Relaxed crystal structures

AgCd2IO6 (R3), relaxed in r2SCAN:
{"group": "R3", "cell": {"a": 5.651, "c": 14.615}, "sites": [["Ag", "3a", 0, 0, 0], ["Cd", "3a", 0, 0, 0.2175], ["Cd", "3a", 0, 0, 0.7361], ["I", "3a", 0, 0, 0.522], ["O", "9b", 0.0628, 0.3744, 0.1183], ["O", "9b", 0.0693, 0.6705, 0.269]]}

Li2ZrTeO6 (R-3), relaxed in r2SCAN:
{"group": "R-3", "cell": {"a": 5.151, "c": 14.135}, "sites": [["Li", "6c", 0, 0, 0.2142], ["Zr", "3a", 0, 0, 0], ["Te", "3b", 0, 0, 0.5], ["O", "18f", 0.0096, 0.3777, 0.2433]]}

LiMgCl3 (R3c), relaxed in r2SCAN:
{"group": "R3c", "cell": {"a": 6.305, "c": 17.304}, "sites": [["Li", "6a", 0, 0, 0.31], ["Mg", "6a", 0, 0, 0.0038], ["Cl", "18b", 0.0238, 0.348, 0.0781]]}

NaLiMg2Cl6 (R3), relaxed in r2SCAN:
{"group": "R3", "cell": {"a": 6.485, "c": 17.419}, "sites": [["Li", "3a", 0, 0, 0.313], ["Na", "3a", 0, 0, 0.8045], ["Mg", "3a", 0, 0, 0.0042], ["Mg", "3a", 0, 0, 0.5079], ["Cl", "9b", 0.0537, 0.347, 0.08], ["Cl", "9b", 0.6594, 0.9723, 0.5831]]}

NaLiCa2Cl6 (R3), relaxed in r2SCAN:
{"group": "R3", "cell": {"a": 6.801, "c": 18.562}, "sites": [["Li", "3a", 0, 0, 0.313], ["Na", "3a", 0, 0, 0.8105], ["Ca", "3a", 0, 0, 0.0072], ["Ca", "3a", 0, 0, 0.5097], ["Cl", "9b", 0.0343, 0.3664, 0.076], ["Cl", "9b", 0.6418, 0.9907, 0.5796]]}

KNaCa2Cl6 (R3), relaxed in r2SCAN:
{"group": "R3", "cell": {"a": 7.217, "c": 18.751}, "sites": [["Na", "3a", 0, 0, 0.311], ["K", "3a", 0, 0, 0.7939], ["Ca", "3a", 0, 0, 0.0087], ["Ca", "3a", 0, 0, 0.5145], ["Cl", "9b", 0.0815, 0.351, 0.0852], ["Cl", "9b", 0.6549, 0.9594, 0.5879]]}

Na2Ca2Br3Cl3 (R3), relaxed in r2SCAN:
{"group": "R3", "cell": {"a": 7.163, "c": 19.336}, "sites": [["Na", "3a", 0, 0, 0.318], ["Na", "3a", 0, 0, 0.8076], ["Ca", "3a", 0, 0, 0.0155], ["Ca", "3a", 0, 0, 0.5054], ["Cl", "9b", 0.0391, 0.3555, 0.0827], ["Br", "9b", 0.6466, 0.9702, 0.5827]]}

Na2Mg2Br3Cl3 (R3), relaxed in r2SCAN:
{"group": "R3", "cell": {"a": 6.88, "c": 17.986}, "sites": [["Na", "3a", 0, 0, 0.3135], ["Na", "3a", 0, 0, 0.801], ["Mg", "3a", 0, 0, 0.0172], ["Mg", "3a", 0, 0, 0.5063], ["Cl", "9b", 0.0615, 0.3415, 0.0885], ["Br", "9b", 0.6597, 0.9503, 0.588]]}

Na2Ca2I3Br3 (R3), relaxed in r2SCAN:
{"group": "R3", "cell": {"a": 7.657, "c": 20.805}, "sites": [["Na", "3a", 0, 0, 0.32], ["Na", "3a", 0, 0, 0.8051], ["Ca", "3a", 0, 0, 0.0127], ["Ca", "3a", 0, 0, 0.499], ["Br", "9b", 0.0376, 0.3523, 0.0801], ["I", "9b", 0.651, 0.9762, 0.58]]}

Na2Ca2I3Br3 (R32), relaxed in r2SCAN:
{"group": "R32", "cell": {"a": 7.919, "c": 20.105}, "sites": [["Na", "3a", 0, 0, 0], ["Na", "3b", 0, 0, 0.5], ["Ca", "6c", 0, 0, 0.2393], ["I", "9d", 0.6231, 0, 0], ["Br", "9e", 0.3704, 0, 0.5]]}

Na2Ca2I3Br3 (R3), relaxed in BEEF-vdW:
{"group": "R3", "cell": {"a": 7.757, "c": 21.158}, "sites": [["Na", "3a", 0, 0, 0.32], ["Na", "3a", 0, 0, 0.8065], ["Ca", "3a", 0, 0, 0.0131], ["Ca", "3a", 0, 0, 0.4994], ["Br", "9b", 0.035, 0.3522, 0.0802], ["I", "9b", 0.6508, 0.9761, 0.5801]]}

Na2Ca2Br3Cl3 (P1), relaxed in r2SCAN:
{"group": "P1", "cell": {"a": 7.706, "b": 7.731, "c": 7.699, "alpha": 55.2, "beta": 55.64, "gamma": 55.41}, "sites": [["Na", "1a", 0.3526, 0.3526, 0.3526], ["Na", "1a", 0.6475, 0.6323, 0.6499], ["Ca", "1a", 0.1864, 0.1146, 0.1718], ["Ca", "1a", 0.8715, 0.8027, 0.8603], ["Cl", "1a", 0.5843, 0.915, 0.2379], ["Cl", "1a", 0.2551, 0.52, 0.9626], ["Br", "1a", 0.9674, 0.2108, 0.5767], ["Br", "1a", 0.46, 0.026, 0.7628], ["Br", "1a", 0.7837, 0.3979, 0.0618], ["Cl", "1a", 0.0728, 0.7394, 0.4564]]}
